Relaxed structures: amorphous Ta40Nb30Ti23Si7 oxide

A learned potential made each cell by melting and quenching, and DFT then relaxed it at 0 K.

A cell of the glass, with its volume free (Nb9O68Si2Ta11Ti7), relaxed in r2SCAN+rVV10:
97
Lattice="10.9789 0 0 0 10.9789 0 0 0 10.9789" pbc="T T T"
O 8.353 2.53 0.064
O 5.84 9.209 0.087
O 8.64 6.784 0.263
O 5.885 0.822 0.604
O 10.93 1.665 0.749
O 0.936 4.919 0.673
Nb 6.882 7.736 0.738
O 6.124 4.155 0.976
Ta 4.611 10.549 1.144
Ti 1.083 3.108 1.289
Ta 9.921 5.556 1.263
O 2.648 9.42 1.267
O 8.572 0.292 1.775
Ta 9.098 2.106 1.788
O 2.478 6.674 1.807
O 10.662 9.57 1.781
O 8.09 8.739 1.915
O 10.273 3.742 1.95
Ta 1.123 8.362 1.975
O 10.854 6.882 2.202
O 6.256 6.717 2.3
Si 9.147 9.866 2.336
O 3.925 0.922 2.407
O 8.47 5.451 2.44
O 2.293 3.183 2.602
Ta 6.673 4.888 2.671
O 5.05 9.404 2.662
O 7.771 3.036 2.909
O 4.536 4.349 2.996
Ti 3.241 5.694 3.202
O 10.218 1.529 3.402
Ta 3.934 2.448 3.521
O 1.616 8.759 3.747
O 4.094 7.073 3.859
O 9.363 9.987 3.958
O 5.678 2.345 4.298
Nb 5.102 8.602 4.412
O 6.606 5.002 4.577
O 2.149 5.268 4.571
O 6.853 9.29 4.669
Nb 10.18 0.841 5.129
O 3.019 2.09 5.075
Nb 7.349 2.995 5.102
O 1.182 0.226 5.315
O 8.961 4.208 5.25
Ti 1.924 9.576 5.316
O 8.312 1.445 5.402
O 3.815 9.534 5.383
O 9.081 7.361 5.51
Nb 8.519 9.088 5.596
O 5.647 7.219 5.815
O 4.309 4.75 5.912
O 10.918 2.268 6.12
Si 2.742 5.098 6.089
Ti 9.343 5.543 6.319
O 0.82 8.61 6.338
O 9.736 10.366 6.337
O 0.21 5.894 6.39
Ti 1.717 2.136 6.474
Nb 5.961 5.533 6.532
O 6.653 3.631 6.683
O 2.049 3.873 6.885
O 2.734 6.549 6.885
O 7.552 9.32 7.25
O 7.695 6.175 7.34
Ta 0.831 7.175 7.59
O 9.448 4.662 7.997
O 1.864 1.337 8.114
O 5.033 5.733 8.329
O 5.026 8.606 8.25
Ti 3.899 7.318 8.423
O 2.248 8.558 8.403
O 7.84 2.176 8.537
O 10.117 7.28 8.482
O 5.677 0.221 8.689
Ta 6.708 9.512 8.879
O 10.488 2.308 9.133
O 1.577 6.059 9.089
Nb 8.645 6.254 9.242
Ti 8.97 3.336 9.276
O 7.388 4.743 9.518
O 7.498 7.857 9.542
O 5.425 2.833 9.642
Nb 6.666 1.331 9.802
Ta 0.956 1.416 9.813
O 7.828 10.691 9.856
O 0.863 10.497 10.03
Ta 5.557 4.629 10.209
O 3.55 7.561 10.247
Ta 2.31 9.291 10.205
O 9.773 4.951 10.361
O 3.644 10.631 10.41
O 3.652 4.878 10.69
O 2.085 2.555 10.781
Nb 2.252 6.053 10.824
O 5.842 6.469 10.824
O 1.099 7.885 10.968

A cell of the glass, with its volume free (Nb9O73Si2Ta13Ti7), relaxed in r2SCAN+rVV10:
104
Lattice="11.2429 0 0 0 11.2429 0 0 0 11.2429" pbc="T T T"
Nb 4.537 0.397 0.197
O 6.296 4.053 0.21
O 10.359 9.041 0.247
O 0.719 5.314 0.485
O 4.325 2.077 1.002
Nb 7.719 0.109 1.246
O 3.086 7.305 1.273
O 6.046 10.579 1.279
O 7.829 7.64 1.565
O 3.61 10.844 1.642
O 8.871 4.422 1.722
O 7.622 1.831 1.891
Nb 7.131 3.74 1.872
O 2.716 4.44 1.948
Ta 10.718 9.179 2.121
O 8.992 10.285 2.115
Ti 1.196 5.691 2.227
O 0.309 7.419 2.158
O 0.736 10.474 2.202
Ta 3.605 2.993 2.632
O 6.537 5.411 2.661
O 2.435 1.592 2.942
O 0.117 4.371 2.915
Si 3.444 7.654 2.854
O 5.063 7.859 2.965
O 5.608 2.961 3.136
Nb 6.808 7.213 3.185
O 2.56 8.927 3.168
Ta 2.524 10.852 3.209
Ta 9.6 4.557 3.572
O 2.88 6.4 3.713
O 9.194 6.353 3.743
O 8.077 3.442 3.851
O 7.689 8.582 4.131
O 10.408 9.003 4.104
O 3.98 10.793 4.418
O 3.492 3.585 4.476
O 0.637 6.277 4.539
Ti 6.561 2.55 4.76
O 1.428 10.903 4.898
O 7.807 1.139 5.117
O 6.597 6.612 5.114
Nb 10.437 7.449 5.057
O 9.906 4.352 5.555
O 3.26 8.307 5.567
O 5.325 1.66 5.749
Nb 2.215 6.74 5.701
O 6.574 3.962 5.933
O 5.89 9.546 5.924
Ti 4.14 9.869 6.012
O 1.424 2.175 6.051
Ti 2.719 3.394 6.056
Ta 7.358 8.362 6.055
O 9.084 7.236 6.282
O 10.49 0.453 6.431
O 4.292 5.815 6.417
O 1.954 4.955 6.537
O 0.584 7.723 6.45
Ta 1.112 0.357 6.573
Ta 8.582 0.401 6.643
O 8.501 9.787 6.556
Nb 6.131 5.624 6.782
O 3.511 0.307 6.973
Ta 9.329 4.042 7.308
O 8.749 2.306 7.465
O 3.913 3.221 7.475
O 6.651 7.352 7.518
Ta 5.019 1.645 7.644
O 1.562 9.95 7.574
O 6.802 0.636 7.742
O 2.544 7.033 7.71
O 7.852 4.991 7.896
O 4.171 9.384 7.958
Ti 3.512 5.488 8.245
Ti 0.943 7.983 8.431
O 1.622 1.046 8.493
O 10.679 4.217 8.544
O 9.004 0.131 8.639
O 5.406 5.184 8.617
O 10.591 8.954 8.684
O 6.199 2.736 8.826
Nb 3.051 10.511 8.84
O 4.403 0.755 9.257
O 2.385 4.433 9.269
O 0.489 6.477 9.288
Ta 7.719 1.434 9.453
Ti 6.895 4.379 9.728
O 3.64 6.547 9.828
O 2.092 8.803 9.79
O 8.339 3.163 9.967
Ta 0.71 4.613 9.984
Ta 9.885 10.093 9.962
Si 1.203 1.202 10.074
O 8.062 9.17 10.151
O 0.038 0.085 10.252
O 7.729 6.021 10.264
O 0.731 2.699 10.468
O 4.212 9.844 10.476
O 2.511 0.519 10.755
O 6.432 0.932 10.755
Nb 3.614 8.019 10.834
O 8.812 0.445 10.951
Ta 7.362 7.671 10.995
O 5.546 7.772 11.123

A cell of the glass, with its volume free (Nb9O68Si2Ta11Ti7), relaxed in r2SCAN+rVV10:
97
Lattice="10.8461 0 0 0 10.8461 0 0 0 10.8461" pbc="T T T"
O 1.89 1.012 0.088
Ta 7.264 4.793 0.079
O 9.732 9.91 0.733
Ti 3.572 1.305 0.757
O 7.419 1.102 0.856
O 3.736 8.006 0.871
O 1.123 3.6 1.242
O 8.555 3.571 1.198
Ti 8.741 7.978 1.156
O 5.919 9.679 1.239
O 8.23 6.185 1.37
O 3.959 5.136 1.506
O 3.585 10.67 1.733
O 6.489 4.542 2.102
O 3.454 2.492 2.199
O 1.606 6.155 2.329
O 10.352 7.852 2.282
Ta 4.517 9.024 2.317
O 0.757 10.688 2.255
Ta 6.974 0.089 2.354
Ta 2.414 4.371 2.352
O 8.043 9.062 2.433
Ta 8.423 4.549 2.843
Ti 9.859 9.972 2.783
O 5.07 7.227 2.941
O 5.783 1.473 3.029
O 10.069 5.371 3.123
Si 0.251 6.641 3.088
O 8.678 0.468 3.158
Ta 5.356 5.472 3.378
O 2.886 9.024 3.594
O 5.682 9.87 3.687
O 3.952 4.191 3.759
Ta 1.667 10.37 3.929
O 2.658 1.103 4.108
Ta 4.319 2.109 4.129
O 1.457 4.09 4.056
O 7.251 5.585 4.113
O 8.521 3.193 4.176
O 10.722 9.717 4.352
O 0.577 6.974 4.64
O 5.765 3.216 5.13
O 6.321 8.028 5.245
O 4.906 0.692 5.426
O 5.133 5.778 5.387
Nb 5.791 9.868 5.671
O 7.634 10.15 5.744
O 3.38 2.884 5.844
O 8.932 6.723 5.799
Nb 7.626 3.186 5.881
Nb 1.588 3.835 5.87
O 0.787 2.197 6.048
Nb 7.059 6.57 6.027
O 1.624 10.408 6.058
O 4.085 8.867 6.248
Ti 10.746 6.817 6.331
O 7.461 1.613 6.645
O 2.872 5.083 6.626
Ta 4.623 4.29 6.662
O 0.265 5.088 6.798
O 6.776 4.697 6.861
O 9.993 0.551 7.039
O 9.119 3.663 7.049
O 1.27 7.87 7.115
Nb 2.598 9.165 7.224
Ti 0.941 0.847 7.412
Nb 8.351 10.739 7.479
O 6.007 10.427 7.695
O 5.044 2.602 7.76
O 7.087 7.272 7.78
O 3.074 0.289 7.876
O 8.784 9.046 8.09
O 9.801 6.747 8.214
Ta 4.782 0.889 8.341
O 4.626 5.02 8.445
O 1.396 2.339 8.473
Nb 9.541 4.757 8.495
Si 8.383 7.536 8.781
O 0.656 10.539 8.945
O 3.293 8.692 8.966
O 8.109 0.828 9.146
O 8.155 5.832 9.475
O 8.293 3.528 9.595
O 0.061 4.318 9.641
O 2.642 5.916 10.091
O 4.76 0.906 10.192
Nb 1.196 2.821 10.277
Ta 4.366 4.822 10.299
O 8.217 8.121 10.299
O 3.125 3.2 10.422
Nb 2.557 7.74 10.382
Ti 8.558 1.892 10.519
O 10.389 1.636 10.623
O 5.83 3.557 10.582
O 5.797 6.045 10.694
O 1.048 8.688 10.828
Ti 0.418 10.495 10.779

A cell of the glass, with its volume free (Nb9O73Si2Ta13Ti7), relaxed in r2SCAN+rVV10:
104
Lattice="11.0905 0 0 0 11.0905 0 0 0 11.0905" pbc="T T T"
O 10.238 9.448 0.058
O 1.65 2.657 0.265
O 10.387 1.336 0.443
O 5.62 0.089 0.552
O 10.752 4.548 0.561
O 1.522 10.645 0.571
O 6.315 8.54 0.789
Nb 9.461 6.049 0.92
Nb 0.795 8.875 0.969
O 4.395 6.907 1.292
Nb 1.24 1.241 1.379
O 2.037 5.603 1.365
O 10.783 7.211 1.388
O 8.413 10.554 1.62
O 8.916 3.152 1.947
Ta 6.512 10.018 1.851
O 2.183 8.28 2.065
O 8.233 6.121 2.35
O 2.84 1.304 2.399
O 10.988 9.792 2.524
Ta 3.109 6.642 2.637
O 0.158 1.846 2.798
O 6.415 0.799 2.917
O 5.28 9.4 3.18
O 7.784 8.873 3.301
O 4.352 5.365 3.46
Ta 9.433 9.914 3.507
Ta 9.578 2.506 3.551
O 9.239 0.641 3.825
O 1.707 5.731 3.871
O 9.888 7.622 3.903
Ta 8.019 6.956 4.071
Ti 3.023 1.418 4.201
O 3.656 7.608 4.369
Ti 6.225 1.276 4.545
O 10.561 3.844 4.466
O 7.848 2.607 4.61
O 1.979 2.869 4.616
O 4.625 2.533 4.651
O 1.972 11.067 4.666
O 4.494 0.21 4.753
O 8.144 5.222 4.849
O 6.231 7.277 4.892
Ta 1.175 4.501 5.148
Nb 5.221 9.604 5.076
Ta 4.454 6.091 5.218
O 6.76 10.678 5.245
O 1.17 8.579 5.268
O 9.977 9.77 5.355
O 5.758 4.707 5.711
Ta 10.615 7.751 5.711
Si 1.973 9.897 5.78
O 3.19 4.769 5.967
O 8.532 7.499 5.968
O 0.226 6.085 6.136
Nb 7.62 3.888 6.155
O 3.508 9.439 6.189
Ta 4.489 3.254 6.519
O 10.352 1.16 6.58
O 6.297 2.503 6.663
Ti 6.856 7.146 6.937
O 3.433 1.704 6.969
O 0.864 3.748 6.999
O 5.846 9.004 6.975
O 9.104 3.392 7.097
O 4.865 6.815 7.073
O 1.28 10.537 7.117
Nb 10.17 10.51 7.343
O 8.362 10.165 7.418
O 7.408 5.435 7.578
O 10.676 8.464 7.574
O 2.214 7.505 7.7
Nb 10.851 2.565 7.795
Nb 3.972 8.391 8.195
Ti 2.658 0.663 8.291
O 4.664 4.034 8.256
O 7.593 7.748 8.46
Ti 6.901 9.775 8.513
O 6.101 0.386 8.612
O 1.196 1.589 8.671
O 9.978 6.179 8.69
Ta 0.702 7.103 8.709
O 3.24 10.008 8.714
O 10.104 0.064 9.084
Ti 8.32 6.099 9.221
O 1.241 5.403 9.412
O 5.504 8.765 9.432
O 10.266 3.103 9.491
O 3.773 1.283 9.734
Si 4.962 4.39 9.821
O 3.647 7.359 9.8
O 5.855 5.756 10.061
O 7.775 10.059 10.069
Nb 5.556 1.229 10.172
O 1.02 8.051 10.242
O 5.793 3.111 10.406
O 7.987 1.628 10.623
O 3.525 4.45 10.558
O 8.385 4.653 10.611
O 8.629 7.135 10.788
Ti 5.193 7.368 10.796
Ta 9.219 10.924 10.877
Ta 1.672 4.542 11.026
Ta 9.216 2.975 11.068

A cell of the glass, with its volume free (Nb9O73Si2Ta13Ti7), relaxed in r2SCAN+rVV10:
104
Lattice="11.1025 0 0 0 11.1025 0 0 0 11.1025" pbc="T T T"
O 0.805 6.569 0.065
O 0.493 8.963 0.32
O 3.659 6.638 0.489
O 2.628 10.541 0.506
Ti 8.234 3.757 0.768
Nb 6.944 10.676 0.803
O 6.543 3.2 0.859
O 10.602 4.557 1.149
O 8.018 5.524 1.121
O 7.633 8.824 1.125
O 5.207 9.896 1.085
O 0.003 0.262 1.272
Ta 0.604 7.74 1.821
O 4.293 1.317 1.929
Ti 4.992 2.889 1.866
O 9.936 7.305 1.915
Ta 7.861 7.2 1.969
O 1.04 2.607 2.082
O 5.886 6.939 2.12
Nb 3.666 10.253 2.145
O 8.797 2.835 2.216
O 7.552 0.484 2.256
O 4.121 4.593 2.264
Ta 4.122 6.497 2.318
O 3.059 8.418 2.276
O 1.459 6.077 2.538
Ti 0.701 0.954 2.761
Ta 0.617 4.334 2.773
O 2.217 0.084 3.125
O 0.492 9.019 3.232
O 6.141 2.575 3.399
Ta 8.483 1.573 3.627
O 4.939 10.327 3.742
O 7.98 7.331 3.802
O 10.269 1.118 3.872
O 10.309 4.411 3.992
O 1.761 3.734 4.202
O 3.982 6.821 4.272
O 5.971 5.011 4.436
O 7.688 0.249 4.769
Si 0.351 8.878 4.852
O 8.153 2.938 5.071
Ti 6.067 10.591 5.054
Ta 6.176 3.19 5.172
O 1.106 7.481 5.203
O 9.865 8.709 5.184
O 4.151 3.721 5.349
Ta 4.645 5.725 5.6
O 6.861 8.859 5.594
O 8.106 5.565 5.67
Ta 8.528 7.491 5.672
O 0.858 10.187 5.651
O 5.522 1.393 5.794
Nb 9.626 4.509 5.848
O 2.779 1.604 5.945
Ta 2.327 3.447 5.976
O 10.195 6.344 6.289
O 0.572 4.459 6.401
O 2.822 5.416 6.366
O 5.073 10.155 6.675
Ta 1.092 6.416 6.819
O 6.02 4.269 6.862
Ti 4.095 0.756 6.952
O 5.409 6.809 6.99
O 2.721 7.786 7.125
O 0.09 1.593 7.301
Ti 0.562 10.931 7.308
O 9.339 3.631 7.452
O 7.937 7.721 7.454
Ta 6.206 8.604 7.472
O 9.982 10.319 7.51
O 2.679 10.751 7.566
O 0.239 7.929 7.753
O 2.733 3.258 7.95
Nb 2.989 9.008 8.395
O 8.403 1.228 8.454
O 4.658 1.404 8.542
O 7.099 9.874 8.582
Ta 9.941 2.267 8.723
Nb 5.845 4.968 8.669
O 1.23 5.862 8.771
O 4.77 8.698 8.832
Nb 8.816 10.474 9.028
O 1.065 9.887 9.064
O 4.046 5.305 9.228
O 0.473 3.313 9.361
O 6.356 3.267 9.367
O 6.918 6.125 9.359
Nb 0.077 7.799 9.61
O 10.563 0.686 9.744
Nb 2.508 2.97 9.731
O 9.961 6.191 9.671
O 9.643 8.84 9.708
O 2.258 7.936 9.779
Si 5.434 2.016 9.858
O 1.944 1.271 10.042
Ti 2.71 6.128 10.195
O 9.289 3.475 10.267
Nb 10.996 4.85 10.424
O 6.118 0.836 10.675
O 4.214 2.761 10.713
Ta 0.95 10.858 10.805
O 1.987 4.443 10.896
O 8.484 10.87 10.858

A cell of the glass, with its volume free (Nb9O70Si3Ta11Ti7), relaxed in r2SCAN+rVV10:
100
Lattice="11.4519 0 0 0 11.4519 0 0 0 11.4519" pbc="T T T"
O 1.628 10.324 0.004
O 5.909 11.132 0.116
O 4.446 8.959 0.211
O 8.11 1.909 0.471
Ti 10.139 4.411 0.484
O 1.874 7.679 0.671
O 10.661 2.714 0.757
Ta 3.73 7.369 1.151
O 5.812 4.529 1.274
O 10.93 5.867 1.449
Ti 1.442 9.221 1.518
O 11.146 8.807 1.803
O 7.2 9.334 1.772
Ta 6.427 11.234 1.945
Nb 9.448 1.731 2.012
O 8.283 0.185 2.102
O 5.556 7.185 2.108
O 9.079 3.782 2.241
O 5.315 1.354 2.253
O 3.471 5.819 2.284
O 8.565 6.469 2.26
O 10.986 0.677 2.426
O 3.088 8.691 2.461
Nb 5.223 5.159 2.74
Nb 10.677 7.183 2.708
Ta 7.252 7.865 2.865
O 5.125 10.282 3.016
O 1.894 10.599 3.037
O 6.816 3.519 3.558
Nb 8.398 4.915 3.596
Ti 0.82 0.432 3.692
O 1.925 1.872 3.744
O 4.143 3.646 3.708
O 0.833 7.329 3.706
O 9.277 8.218 3.752
Ti 3.609 9.917 3.839
O 6.751 5.945 3.861
O 9.141 1.786 3.957
Ta 5.583 2.243 3.958
O 6.759 0.635 4.141
O 10.16 5.626 4.052
Ti 2.352 3.42 4.479
O 6.934 8.684 4.508
O 0.739 4.243 4.654
Si 8.257 0.692 4.799
O 3.753 8.46 4.893
O 8.829 10.658 4.941
O 3.773 11.229 5.371
O 0.522 11.288 5.365
O 8.73 4.368 5.465
Ti 1.433 7.255 5.476
Ta 8.636 8.804 5.526
O 5.52 2.399 5.818
Ta 10.755 4.766 5.819
O 2.891 6.238 6.1
O 11.377 6.579 6.091
O 8.503 6.889 6.087
O 2.686 3.085 6.17
O 8.08 1.296 6.301
O 5.888 7.233 6.391
Ti 4.199 7.581 6.439
O 1.587 8.816 6.399
O 10.355 9.09 6.414
O 10.513 2.937 6.728
O 6.243 4.664 6.868
Ta 0.279 10.2 6.953
Nb 7.923 5.418 7.179
O 7.626 9.218 7.185
Ta 4.051 11.104 7.208
O 0.768 4.668 7.258
O 4.768 9.383 7.278
O 10.55 0.21 7.542
Ta 9.39 1.632 7.65
Ta 5.981 2.844 7.691
O 5.227 0.951 7.802
O 9.826 5.162 7.79
Nb 2.531 4.027 7.893
O 2.241 11.064 7.884
O 7.917 3.37 7.989
Nb 6.432 8.187 8.148
O 4.329 3.597 8.219
O 4.571 7.166 8.433
O 7.434 6.654 8.591
Nb 11.148 4.08 8.854
O 2.527 5.618 8.938
O 0.383 9.772 8.87
O 1.448 3.032 8.999
O 8.255 1.041 9.108
O 10.055 2.636 9.326
Si 3.422 6.813 9.509
O 2.503 8.177 9.528
O 6.206 2.743 9.714
O 6.207 9.216 9.71
Ta 2.063 9.961 9.681
O 3.978 10.623 9.67
Nb 7.967 2.599 10.23
O 11.279 4.934 10.433
Si 5.144 10.006 10.674
O 8.678 4.335 10.867
O 4.009 6.423 10.946
